Relaxed structures: P63/mmc GaS(0001) on P4/nmm Ba2OTe(001)

12 cells of GaS(0001) on 5 of Ba2OTe(001), with [11-20] along [110]; the film is strained by −0.4% and −4.1% in the plane and +1.6% along its normal. The learned potential PET-MAD placed the film on the substrate, for up to three pairs of terminations. DFT then relaxed up to 6 Å on each side of the interface, with the rest of the substrate held and the rest of the film rigid, and the same atoms of each slab alone.

The interface (40 Ba, 72 Ga, 20 O, 72 S and 20 Te atoms), relaxed in r2SCAN+rVV10:
224
Lattice="5.0417 5.0417 0 -15.1252 10.0835 0 0 0 53.76" pbc="T T F"
Ba 0.003 2.524 6.734
Ba -10.08 7.565 6.734
Ba -5.038 7.565 6.734
Ba 0.003 7.565 6.734
Ba -10.08 12.607 6.734
Te -7.561 5.045 7.056
Te -2.519 5.045 7.056
Te 2.523 5.045 7.056
Te -12.602 10.087 7.056
Te -7.561 10.087 7.056
O 0.005 2.526 9.114
O -10.079 7.567 9.114
O -5.037 7.567 9.114
O 0.005 7.567 9.114
O -10.079 12.609 9.114
Ba -2.528 2.521 10.016
Ba 2.514 2.521 10.016
Ba -5.048 5.042 10.02
Ba -0.006 5.042 10.02
Ba 5.036 5.042 10.02
Ba -7.57 7.563 10.016
Ba -2.528 7.563 10.016
Ba -10.089 10.083 10.02
Ba -5.048 10.083 10.02
Ba -7.57 12.605 10.016
O -7.563 5.042 10.897
O -2.521 5.042 10.897
O 2.521 5.042 10.897
O -12.604 10.084 10.897
O -7.563 10.084 10.897
Te 0 2.521 12.982
Te -10.084 7.563 12.982
Te -5.042 7.563 12.982
Te 0 7.563 12.982
Te -10.084 12.604 12.982
Ba -7.563 5.042 13.336
Ba -2.521 5.042 13.336
Ba 2.521 5.042 13.336
Ba -12.604 10.084 13.336
Ba -7.563 10.084 13.336
Ba 0 2.521 16.65
Ba -10.084 7.563 16.65
Ba -5.042 7.563 16.65
Ba 0 7.563 16.65
Ba -10.084 12.604 16.65
Te -7.563 5.042 17.004
Te -2.521 5.042 17.004
Te 2.521 5.042 17.004
Te -12.604 10.084 17.004
Te -7.563 10.084 17.004
O 0 2.521 19.089
O -10.084 7.563 19.089
O -5.042 7.563 19.089
O 0 7.563 19.089
O -10.084 12.604 19.089
Ba -2.519 2.523 19.99
Ba -5.04 5.047 19.987
Ba 0.001 5.044 19.979
Ba -7.571 7.564 19.984
Ba -2.517 7.562 19.979
Ba -10.084 10.088 19.998
Ba -5.052 10.076 19.979
Ba -12.613 12.591 19.981
Ba -7.559 12.603 19.997
Ba -10.085 15.116 19.983
O -2.517 5.043 20.901
O 2.518 5.032 20.874
O -12.603 10.076 20.908
O -7.568 10.085 20.91
O -2.528 10.079 20.869
Te -0.003 2.496 22.917
Te -10.085 7.566 22.945
Te -5.064 7.557 22.914
Te 0.011 7.572 22.946
Te -10.08 12.601 22.945
Ba 2.525 5.012 23.258
Ba -2.51 5.051 23.285
Ba -12.606 10.081 23.297
Ba -7.561 10.083 23.3
Ba -2.55 10.086 23.253
S -1.049 6.561 26.649
S -7.745 8.259 26.633
S -11.121 9.101 26.632
S -14.477 9.939 26.64
S -5.236 10.758 26.631
S -8.583 11.608 26.648
S -11.967 12.457 26.631
S -0.191 3.222 26.654
S -3.549 4.065 26.661
S -6.918 4.898 26.684
S 2.319 5.746 26.688
S -4.376 7.412 26.659
Ga -9.695 7.667 27.73
Ga 1.225 1.8 27.768
Ga -2.119 2.658 27.779
Ga 3.751 4.304 27.763
Ga 0.361 5.15 27.787
Ga -2.975 6.002 27.804
Ga -6.317 6.856 27.767
Ga -0.45 8.496 27.756
Ga -3.833 9.348 27.785
Ga -7.169 10.193 27.782
Ga -10.54 11.04 27.753
Ga -8.014 13.56 27.762
Ga 1.227 1.793 30.201
Ga -2.134 2.634 30.208
Ga 3.751 4.312 30.203
Ga 0.388 5.157 30.211
Ga -2.973 5.993 30.218
Ga -6.336 6.837 30.203
Ga -9.697 7.676 30.187
Ga -0.452 8.514 30.199
Ga -3.814 9.357 30.21
Ga -7.173 10.193 30.211
Ga -10.537 11.038 30.197
Ga -8.015 13.557 30.202
S -0.192 3.213 31.313
S -3.553 4.053 31.313
S -6.914 4.894 31.313
S 2.329 5.734 31.313
S -1.032 6.574 31.313
S -4.393 7.415 31.313
S -7.755 8.255 31.313
S -11.116 9.095 31.313
S -14.477 9.935 31.313
S -5.234 10.776 31.313
S -8.595 11.616 31.313
S -11.956 12.456 31.313
S 1.23 1.782 34.515
S -2.131 2.623 34.515
S 3.751 4.303 34.515
S 0.39 5.144 34.515
S -2.972 5.984 34.515
S -6.333 6.824 34.515
S -9.694 7.664 34.515
S -0.451 8.505 34.515
S -3.812 9.345 34.515
S -7.173 10.185 34.515
S -10.534 11.026 34.515
S -8.013 13.546 34.515
Ga -0.189 3.201 35.62
Ga -3.55 4.041 35.62
Ga -6.912 4.882 35.62
Ga 2.332 5.722 35.62
Ga -1.03 6.562 35.62
Ga -4.391 7.403 35.62
Ga -7.752 8.243 35.62
Ga -11.113 9.083 35.62
Ga -14.474 9.923 35.62
Ga -5.231 10.764 35.62
Ga -8.592 11.604 35.62
Ga -11.953 12.444 35.62
Ga -0.203 3.189 38.061
Ga -3.564 4.03 38.061
Ga -6.925 4.87 38.061
Ga 2.318 5.71 38.061
Ga -1.043 6.551 38.061
Ga -4.404 7.391 38.061
Ga -7.766 8.231 38.061
Ga -11.127 9.071 38.061
Ga -14.488 9.912 38.061
Ga -5.245 10.752 38.061
Ga -8.606 11.592 38.061
Ga -11.967 12.433 38.061
S 1.215 1.771 39.183
S -2.147 2.612 39.183
S 3.735 4.292 39.183
S 0.374 5.133 39.183
S -2.987 5.973 39.183
S -6.348 6.813 39.183
S -9.709 7.653 39.183
S -0.466 8.494 39.183
S -3.827 9.334 39.183
S -7.188 10.174 39.183
S -10.55 11.015 39.183
S -8.029 13.535 39.183
S -0.196 3.212 42.372
S -3.557 4.053 42.372
S -6.918 4.893 42.372
S 2.325 5.733 42.372
S -1.036 6.573 42.372
S -4.398 7.414 42.372
S -7.759 8.254 42.372
S -11.12 9.094 42.372
S -14.481 9.934 42.372
S -5.238 10.775 42.372
S -8.599 11.615 42.372
S -11.96 12.455 42.372
Ga 1.224 1.793 43.479
Ga -2.137 2.633 43.479
Ga 3.745 4.314 43.479
Ga 0.384 5.154 43.479
Ga -2.977 5.994 43.479
Ga -6.338 6.835 43.479
Ga -9.7 7.675 43.479
Ga -0.456 8.515 43.479
Ga -3.818 9.356 43.479
Ga -7.179 10.196 43.479
Ga -10.54 11.036 43.479
Ga -8.019 13.557 43.479
Ga 1.216 1.793 45.92
Ga -2.145 2.633 45.92
Ga 3.737 4.314 45.92
Ga 0.376 5.154 45.92
Ga -2.985 5.995 45.92
Ga -6.346 6.835 45.92
Ga -9.707 7.675 45.92
Ga -0.464 8.515 45.92
Ga -3.825 9.356 45.92
Ga -7.187 10.196 45.92
Ga -10.548 11.036 45.92
Ga -8.027 13.557 45.92
S -0.203 3.212 47.033
S -3.564 4.052 47.033
S -6.925 4.893 47.033
S 2.318 5.733 47.033
S -1.043 6.573 47.033
S -4.404 7.414 47.033
S -7.765 8.254 47.033
S -11.126 9.094 47.033
S -14.487 9.934 47.033
S -5.244 10.775 47.033
S -8.605 11.615 47.033
S -11.967 12.455 47.033

The strained slab of P63/mmc GaS(0001) alone (72 Ga and 72 S atoms), relaxed in r2SCAN+rVV10:
144
Lattice="5.0417 5.0417 0 -15.1252 10.0835 0 0 0 33.6" pbc="T T F"
S -0.197 3.212 6.609
S -3.558 4.052 6.609
S -6.919 4.893 6.609
S 2.324 5.733 6.609
S -1.037 6.573 6.609
S -4.398 7.414 6.609
S -7.76 8.254 6.609
S -11.121 9.094 6.609
S -14.482 9.934 6.609
S -5.239 10.775 6.609
S -8.6 11.615 6.609
S -11.961 12.455 6.609
Ga 1.222 1.793 7.723
Ga -2.139 2.633 7.723
Ga 3.743 4.314 7.723
Ga 0.382 5.154 7.723
Ga -2.98 5.994 7.723
Ga -6.341 6.835 7.723
Ga -9.702 7.675 7.723
Ga -0.459 8.515 7.723
Ga -3.82 9.355 7.723
Ga -7.181 10.196 7.723
Ga -10.542 11.036 7.723
Ga -8.021 13.557 7.723
Ga 1.229 1.792 10.162
Ga -2.133 2.633 10.162
Ga 3.749 4.313 10.162
Ga 0.388 5.154 10.162
Ga -2.973 5.994 10.162
Ga -6.334 6.834 10.162
Ga -9.695 7.675 10.162
Ga -0.452 8.515 10.162
Ga -3.813 9.355 10.162
Ga -7.174 10.195 10.162
Ga -10.535 11.036 10.162
Ga -8.015 13.557 10.162
S -0.192 3.213 11.271
S -3.553 4.053 11.271
S -6.915 4.894 11.271
S 2.329 5.734 11.271
S -1.032 6.574 11.271
S -4.394 7.414 11.271
S -7.755 8.255 11.271
S -11.116 9.095 11.271
S -14.477 9.935 11.271
S -5.234 10.775 11.271
S -8.595 11.616 11.271
S -11.956 12.456 11.271
S 1.23 1.782 14.472
S -2.131 2.623 14.472
S 3.751 4.303 14.472
S 0.389 5.143 14.472
S -2.972 5.984 14.472
S -6.333 6.824 14.472
S -9.694 7.664 14.472
S -0.451 8.505 14.472
S -3.812 9.345 14.472
S -7.173 10.185 14.472
S -10.534 11.025 14.472
S -8.014 13.546 14.472
Ga -0.19 3.201 15.578
Ga -3.551 4.041 15.578
Ga -6.912 4.882 15.578
Ga 2.331 5.722 15.578
Ga -1.03 6.562 15.578
Ga -4.391 7.402 15.578
Ga -7.752 8.243 15.578
Ga -11.113 9.083 15.578
Ga -14.474 9.923 15.578
Ga -5.231 10.764 15.578
Ga -8.592 11.604 15.578
Ga -11.954 12.444 15.578
Ga -0.203 3.189 18.018
Ga -3.564 4.03 18.018
Ga -6.926 4.87 18.018
Ga 2.318 5.71 18.018
Ga -1.044 6.55 18.018
Ga -4.405 7.391 18.018
Ga -7.766 8.231 18.018
Ga -11.127 9.071 18.018
Ga -14.488 9.912 18.018
Ga -5.245 10.752 18.018
Ga -8.606 11.592 18.018
Ga -11.967 12.432 18.018
S 1.214 1.771 19.14
S -2.147 2.611 19.14
S 3.735 4.292 19.14
S 0.374 5.132 19.14
S -2.987 5.973 19.14
S -6.348 6.813 19.14
S -9.709 7.653 19.14
S -0.466 8.493 19.14
S -3.827 9.334 19.14
S -7.188 10.174 19.14
S -10.55 11.014 19.14
S -8.029 13.535 19.14
S -0.196 3.212 22.329
S -3.557 4.052 22.329
S -6.919 4.893 22.329
S 2.325 5.733 22.329
S -1.037 6.573 22.329
S -4.398 7.413 22.329
S -7.759 8.254 22.329
S -11.12 9.094 22.329
S -14.481 9.934 22.329
S -5.238 10.775 22.329
S -8.599 11.615 22.329
S -11.96 12.455 22.329
Ga 1.224 1.793 23.437
Ga -2.137 2.633 23.437
Ga 3.745 4.314 23.437
Ga 0.384 5.154 23.437
Ga -2.977 5.994 23.437
Ga -6.339 6.835 23.437
Ga -9.7 7.675 23.437
Ga -0.457 8.515 23.437
Ga -3.818 9.355 23.437
Ga -7.179 10.196 23.437
Ga -10.54 11.036 23.437
Ga -8.019 13.557 23.437
Ga 1.216 1.793 25.877
Ga -2.145 2.633 25.877
Ga 3.737 4.314 25.877
Ga 0.376 5.154 25.877
Ga -2.985 5.994 25.877
Ga -6.346 6.835 25.877
Ga -9.708 7.675 25.877
Ga -0.464 8.515 25.877
Ga -3.826 9.355 25.877
Ga -7.187 10.196 25.877
Ga -10.548 11.036 25.877
Ga -8.027 13.557 25.877
S -0.203 3.212 26.991
S -3.564 4.052 26.991
S -6.925 4.893 26.991
S 2.318 5.733 26.991
S -1.043 6.573 26.991
S -4.404 7.413 26.991
S -7.765 8.254 26.991
S -11.127 9.094 26.991
S -14.488 9.934 26.991
S -5.244 10.775 26.991
S -8.606 11.615 26.991
S -11.967 12.455 26.991
